Relaxed structures from a DFT study of these cases:
- a single Ir adatom on Ta(110)
- a 2-atom Ir cluster on Ta(110)
- a 3-atom Ir cluster on Ta(110)
- a 4-atom Ir cluster on Ta(110)
- a 5-atom Ir cluster on Ta(110)
- a 6-atom Ir cluster on Ta(110)

They can include metastable forms and reference structures, such as a clean host or a free molecule. Learned potentials proposed many of the starting structures, and made any amorphous part.

A slab (Ir6Ta96), relaxed in PBEsol with the first 48 atoms held:
102
Lattice="11.3674 -8.038 0 7.5783 10.7173 0 0 0 25.4016" pbc="T T F"
Ta 7.579 -5.358 1.992
Ta 10.42 -5.358 1.992
Ta 3.789 -2.68 1.992
Ta 6.631 -2.68 1.992
Ta 9.473 -2.68 1.992
Ta 12.314 -2.68 1.992
Ta 0 0 1.992
Ta 2.842 0 1.992
Ta 5.684 0 1.992
Ta 8.526 0 1.992
Ta 11.367 0 1.992
Ta 14.209 0 1.992
Ta 1.895 2.68 1.992
Ta 4.737 2.68 1.992
Ta 7.579 2.68 1.992
Ta 10.42 2.68 1.992
Ta 13.262 2.68 1.992
Ta 16.104 2.68 1.992
Ta 3.789 5.358 1.992
Ta 6.631 5.358 1.992
Ta 9.473 5.358 1.992
Ta 12.314 5.358 1.992
Ta 5.684 8.038 1.992
Ta 8.526 8.038 1.992
Ta 9.473 -6.698 4.312
Ta 5.684 -4.019 4.312
Ta 8.526 -4.019 4.312
Ta 11.367 -4.019 4.312
Ta 1.895 -1.34 4.312
Ta 4.737 -1.34 4.312
Ta 7.579 -1.34 4.312
Ta 10.42 -1.34 4.312
Ta 13.262 -1.34 4.312
Ta 0.947 1.34 4.312
Ta 3.789 1.34 4.312
Ta 6.631 1.34 4.312
Ta 9.473 1.34 4.312
Ta 12.314 1.34 4.312
Ta 15.156 1.34 4.312
Ta 2.842 4.019 4.312
Ta 5.684 4.019 4.312
Ta 8.526 4.019 4.312
Ta 11.367 4.019 4.312
Ta 14.209 4.019 4.312
Ta 4.737 6.698 4.312
Ta 7.579 6.698 4.312
Ta 10.42 6.698 4.312
Ta 6.631 9.378 4.312
Ta 7.601 -5.333 6.602
Ta 10.448 -5.329 6.597
Ta 6.636 -2.679 6.621
Ta 9.483 -2.682 6.63
Ta 2.819 -0.025 6.602
Ta 5.657 -0.018 6.604
Ta 8.495 -0.023 6.609
Ta 11.328 -0.028 6.616
Ta 14.168 -0.026 6.612
Ta 18.918 2.65 6.597
Ta 1.899 2.674 6.588
Ta 4.738 2.684 6.595
Ta 7.579 2.681 6.605
Ta 10.42 2.678 6.605
Ta 13.261 2.675 6.595
Ta 16.1 2.685 6.587
Ta 3.83 5.385 6.612
Ta 6.67 5.387 6.616
Ta 9.503 5.382 6.61
Ta 12.341 5.377 6.604
Ta 8.516 8.04 6.63
Ta 11.363 8.037 6.621
Ta 12.324 -2.69 6.651
Ta 17.042 0.011 6.651
Ta 9.485 -6.633 8.869
Ta 8.499 -3.994 8.862
Ta 7.62 -1.359 8.875
Ta 10.44 -1.376 8.89
Ta 4.784 -1.348 8.856
Ta 13.251 -1.343 8.895
Ta 0.934 1.273 8.868
Ta 3.755 1.307 8.906
Ta 6.597 1.291 8.914
Ta 9.434 1.291 8.916
Ta 12.273 1.296 8.901
Ta 15.123 1.298 8.876
Ta 2.876 4.061 8.876
Ta 5.727 4.064 8.901
Ta 8.565 4.067 8.916
Ta 11.402 4.068 8.914
Ta 14.243 4.051 8.906
Ta 4.747 6.702 8.895
Ta 7.559 6.734 8.889
Ta 10.379 6.718 8.875
Ta 13.215 6.706 8.856
Ta 9.5 9.352 8.862
Ta 11.4 -4.064 8.971
Ta 17.966 1.384 8.972
Ir 1.957 2.646 10.652
Ir 4.814 2.667 10.702
Ir 7.595 2.677 10.71
Ir 10.405 2.68 10.71
Ir 13.185 2.691 10.703
Ir 16.043 2.712 10.652

A slab (Ir6Ta96), relaxed in RPBE with the first 48 atoms held:
102
Lattice="11.5673 -8.1793 0 7.7115 10.9058 0 0 0 25.8483" pbc="T T F"
Ta 7.712 -5.453 2.027
Ta 10.603 -5.452 2.027
Ta 3.856 -2.727 2.027
Ta 6.748 -2.727 2.027
Ta 9.64 -2.727 2.027
Ta 12.531 -2.727 2.027
Ta 0 0 2.027
Ta 2.892 0 2.027
Ta 5.784 0 2.027
Ta 8.676 0 2.027
Ta 11.567 0 2.027
Ta 14.459 0 2.027
Ta 1.928 2.727 2.027
Ta 4.82 2.727 2.027
Ta 7.712 2.727 2.027
Ta 10.603 2.727 2.027
Ta 13.495 2.727 2.027
Ta 16.387 2.727 2.027
Ta 3.856 5.452 2.027
Ta 6.748 5.452 2.027
Ta 9.64 5.452 2.027
Ta 12.531 5.452 2.027
Ta 5.784 8.179 2.027
Ta 8.676 8.179 2.027
Ta 9.64 -6.816 4.388
Ta 5.784 -4.09 4.388
Ta 8.676 -4.09 4.388
Ta 11.567 -4.09 4.388
Ta 1.928 -1.363 4.388
Ta 4.82 -1.363 4.388
Ta 7.712 -1.363 4.388
Ta 10.603 -1.363 4.388
Ta 13.495 -1.363 4.388
Ta 0.964 1.363 4.388
Ta 3.856 1.363 4.388
Ta 6.748 1.363 4.388
Ta 9.64 1.363 4.388
Ta 12.531 1.363 4.388
Ta 15.423 1.363 4.388
Ta 2.892 4.09 4.388
Ta 5.784 4.09 4.388
Ta 8.676 4.09 4.388
Ta 11.567 4.09 4.388
Ta 14.459 4.09 4.388
Ta 4.82 6.816 4.388
Ta 7.712 6.816 4.388
Ta 10.603 6.816 4.388
Ta 6.748 9.542 4.388
Ta 11.566 -8.154 6.681
Ta 7.747 -5.425 6.667
Ta 13.509 -5.429 6.683
Ta 6.745 -2.724 6.746
Ta 9.666 -2.697 6.667
Ta 12.542 -2.734 6.707
Ta 15.405 -2.748 6.683
Ta 5.775 -0.001 6.714
Ta 8.658 0.012 6.709
Ta 11.548 -0.035 6.667
Ta 17.327 -0.007 6.681
Ta 4.823 2.724 6.72
Ta 7.71 2.735 6.714
Ta 10.6 2.728 6.747
Ta 13.481 2.684 6.667
Ta 10.609 -5.446 6.771
Ta 2.886 -0.005 6.754
Ta 14.454 -0.008 6.771
Ta 9.652 5.446 6.789
Ta 12.551 5.439 6.807
Ta 6.75 5.46 6.755
Ta 8.669 8.184 6.771
Ta 11.578 8.17 6.789
Ta 16.37 2.739 6.89
Ta 8.771 -3.898 8.947
Ta 12.383 1.209 8.947
Ta 14.4 4.131 8.943
Ta 6.848 9.472 8.945
Ta 11.63 -4.064 9.02
Ta 10.613 -1.37 8.992
Ta 13.492 -1.431 9.02
Ta 4.867 -1.346 9.032
Ta 7.695 -1.277 8.995
Ta 1.027 1.413 8.979
Ta 3.891 1.361 9.01
Ta 6.724 1.38 8.979
Ta 9.552 1.35 8.995
Ta 8.675 4.039 9.032
Ta 2.901 4.083 8.972
Ta 5.797 4.057 9.01
Ta 4.794 6.74 8.979
Ta 5.842 -4.011 9.118
Ta 2.031 -1.41 9.12
Ta 11.513 4.009 9.119
Ta 7.79 6.734 9.12
Ta 10.674 6.767 9.074
Ta 9.648 -6.816 9.374
Ta 15.426 1.355 9.374
Ir 7.801 -5.422 10.705
Ir 13.495 2.631 10.706
Ir 0.384 -0.178 10.785
Ir 6.08 7.876 10.785
Ir 17 2.293 11.212
Ir 15.213 3.556 12.31

A slab (Ir6Ta96), relaxed in PBEsol with the first 48 atoms held:
102
Lattice="11.3674 -8.038 0 7.5783 10.7173 0 0 0 25.4016" pbc="T T F"
Ta 7.579 -5.358 1.992
Ta 10.42 -5.358 1.992
Ta 3.789 -2.68 1.992
Ta 6.631 -2.68 1.992
Ta 9.473 -2.68 1.992
Ta 12.314 -2.68 1.992
Ta 0 0 1.992
Ta 2.842 0 1.992
Ta 5.684 0 1.992
Ta 8.526 0 1.992
Ta 11.367 0 1.992
Ta 14.209 0 1.992
Ta 1.895 2.68 1.992
Ta 4.737 2.68 1.992
Ta 7.579 2.68 1.992
Ta 10.42 2.68 1.992
Ta 13.262 2.68 1.992
Ta 16.104 2.68 1.992
Ta 3.789 5.358 1.992
Ta 6.631 5.358 1.992
Ta 9.473 5.358 1.992
Ta 12.314 5.358 1.992
Ta 5.684 8.038 1.992
Ta 8.526 8.038 1.992
Ta 9.473 -6.698 4.312
Ta 5.684 -4.019 4.312
Ta 8.526 -4.019 4.312
Ta 11.367 -4.019 4.312
Ta 1.895 -1.34 4.312
Ta 4.737 -1.34 4.312
Ta 7.579 -1.34 4.312
Ta 10.42 -1.34 4.312
Ta 13.262 -1.34 4.312
Ta 0.947 1.34 4.312
Ta 3.789 1.34 4.312
Ta 6.631 1.34 4.312
Ta 9.473 1.34 4.312
Ta 12.314 1.34 4.312
Ta 15.156 1.34 4.312
Ta 2.842 4.019 4.312
Ta 5.684 4.019 4.312
Ta 8.526 4.019 4.312
Ta 11.367 4.019 4.312
Ta 14.209 4.019 4.312
Ta 4.737 6.698 4.312
Ta 7.579 6.698 4.312
Ta 10.42 6.698 4.312
Ta 6.631 9.378 4.312
Ta 11.371 -8.013 6.565
Ta 7.61 -5.332 6.555
Ta 6.621 -2.68 6.628
Ta 12.324 -2.686 6.588
Ta 9.496 -2.65 6.552
Ta 2.838 -0.01 6.634
Ta 5.674 -0.001 6.595
Ta 8.507 0.013 6.592
Ta 11.347 -0.032 6.552
Ta 17.028 -0.011 6.565
Ta 13.247 2.641 6.555
Ta 1.91 2.701 6.566
Ta 4.74 2.677 6.6
Ta 7.576 2.689 6.595
Ta 10.417 2.689 6.628
Ta 3.774 5.337 6.566
Ta 6.639 5.366 6.634
Ta 8.526 8.038 6.647
Ta 10.421 -5.358 6.652
Ta 14.209 -0.001 6.652
Ta 12.329 5.349 6.683
Ta 9.485 5.353 6.673
Ta 11.377 8.028 6.673
Ta 16.09 2.689 6.764
Ta 8.617 -3.824 8.787
Ta 7.555 -1.256 8.843
Ta 10.426 -1.344 8.847
Ta 12.162 1.188 8.787
Ta 9.386 1.334 8.843
Ta 1.02 1.399 8.828
Ta 6.606 1.357 8.831
Ta 2.851 4.013 8.828
Ta 14.152 4.06 8.789
Ta 4.704 6.61 8.828
Ta 6.723 9.313 8.777
Ta 11.421 -3.995 8.864
Ta 13.257 -1.398 8.863
Ta 4.782 -1.321 8.885
Ta 3.822 1.334 8.858
Ta 5.7 3.99 8.858
Ta 8.524 3.97 8.885
Ta 10.485 6.653 8.929
Ta 5.73 -3.948 8.975
Ta 1.99 -1.388 8.973
Ta 11.316 3.952 8.975
Ta 7.656 6.624 8.973
Ta 9.494 -6.688 9.21
Ta 15.153 1.316 9.21
Ir 7.665 -5.311 10.527
Ir 13.246 2.582 10.527
Ir 0.346 -0.164 10.604
Ir 5.954 7.767 10.604
Ir 16.701 2.257 11.029
Ir 14.931 3.508 12.079
